Relaxed surfaces of AcGe3 (P63/mmc)

Miller indices refer to the conventional cell with roughly a = 6.5 Å, c = 5.0 Å. A slab's termination, or an adsorbate's site, needn't be the most stable one. Unless it was free, the lattice is the bulk crystal's, which may come from another functional.

A (0001) slab (6 Ac and 18 Ge atoms), relaxed in r2SCAN:
24
Lattice="6.6271 0 0 -3.3135 5.7392 0 0 0 28.217" pbc="T T F"
Ge 1.294 0.747 7.829
Ge 5.333 0.747 7.829
Ge 3.314 4.245 7.829
Ac 0 3.826 8.043
Ge 0 1.527 10.276
Ac 3.314 1.913 10.335
Ge -1.991 4.976 10.276
Ge 1.991 4.976 10.276
Ac 0 3.826 12.78
Ge 1.324 0.765 12.877
Ge 5.303 0.765 12.877
Ge 3.314 4.21 12.877
Ge 0 1.529 15.34
Ge -1.989 4.975 15.34
Ge 1.989 4.975 15.34
Ac 3.314 1.913 15.437
Ge 1.322 0.763 17.941
Ge 5.305 0.763 17.941
Ac 0 3.826 17.881
Ge 3.314 4.213 17.941
Ac 3.314 1.913 20.174
Ge 0 1.494 20.388
Ge -2.02 4.992 20.388
Ge 2.02 4.992 20.388

A (10-11) slab (6 Ac and 18 Ge atoms), relaxed in r2SCAN:
24
Lattice="6.6271 0 0 3.3135 7.59 0 0 0 26.1985" pbc="T T F"
Ge 4.596 7.454 7.905
Ge 8.658 7.454 7.905
Ge 6.627 1.961 9.027
Ac 3.314 2.258 9.276
Ge 3.314 5.642 9.262
Ac 6.627 5.372 9.78
Ge 1.321 0.216 10.756
Ge 5.306 0.216 10.756
Ge 5.311 3.023 11.711
Ge 7.943 3.023 11.711
Ac 3.314 5.535 12.778
Ge 6.627 5.255 13.031
Ge 6.627 1.245 13.168
Ac 3.314 0.965 13.421
Ge 5.311 3.477 14.488
Ge 7.943 3.477 14.488
Ge 5.306 6.284 15.443
Ge 7.948 6.284 15.443
Ac 6.627 1.128 16.418
Ge 3.314 0.859 16.936
Ac 3.314 4.242 16.923
Ge 6.627 4.54 17.172
Ge 5.345 6.636 18.294
Ge 7.909 6.636 18.294

A (10-10) slab (6 Ac and 18 Ge atoms), relaxed in r2SCAN:
24
Lattice="4.9668 0 0 0 6.6271 0 0 0 31.1045" pbc="T T F"
Ge 1.242 0 8.134
Ac 1.242 3.314 8.169
Ge 3.725 1.29 8.949
Ge 3.725 5.337 8.949
Ge 1.242 1.322 10.566
Ge 1.242 5.305 10.566
Ge 3.725 0 11.344
Ac 3.725 3.314 11.742
Ac 1.242 0 13.619
Ge 1.242 3.314 14.013
Ge 3.725 1.973 14.777
Ge 3.725 4.654 14.777
Ge 1.242 1.973 16.327
Ge 1.242 4.654 16.327
Ge 3.725 3.314 17.092
Ac 3.725 0 17.485
Ac 1.242 3.314 19.362
Ge 1.242 0 19.761
Ge 3.725 1.322 20.538
Ge 3.725 5.305 20.538
Ge 1.242 1.29 22.155
Ge 1.242 5.337 22.155
Ac 3.725 3.314 22.935
Ge 3.725 0 22.97

A (10-12) slab (10 Ac and 30 Ge atoms), relaxed in r2SCAN:
40
Lattice="6.6271 0 0 0 12.5069 0 0 0 27.8084" pbc="T T F"
Ge 1.274 0.433 7.999
Ge 5.354 0.433 7.999
Ge 0 10.817 8.848
Ac 3.314 10.5 9.251
Ge 0 2.135 9.664
Ac 3.314 2.278 10.007
Ge 2.009 7.553 10.255
Ge 4.618 7.553 10.255
Ge 1.299 12.41 10.789
Ge 5.328 12.41 10.789
Ge 3.314 5.465 11.055
Ac 0 5.045 11.42
Ac 0 9.581 12.049
Ge 3.314 9.157 12.122
Ge 1.336 2.246 12.538
Ge 5.291 2.246 12.538
Ge 1.967 7.025 13.05
Ge 4.66 7.025 13.05
Ge 0 0.074 13.367
Ac 3.314 12.208 13.482
Ac 3.314 4.244 14.326
Ge 0 3.871 14.441
Ge 1.967 9.427 14.758
Ge 4.66 9.427 14.758
Ge 1.336 1.699 15.27
Ge 5.291 1.699 15.27
Ge 3.314 7.295 15.686
Ac 0 6.871 15.759
Ac 0 11.407 16.389
Ge 3.314 10.987 16.754
Ge 1.299 4.041 17.019
Ge 5.328 4.041 17.019
Ge 2.009 8.899 17.554
Ge 4.618 8.899 17.554
Ac 3.314 1.667 17.801
Ge 0 1.81 18.144
Ac 3.314 5.951 18.557
Ge 0 5.635 18.961
Ge 1.274 3.512 19.81
Ge 5.354 3.512 19.81
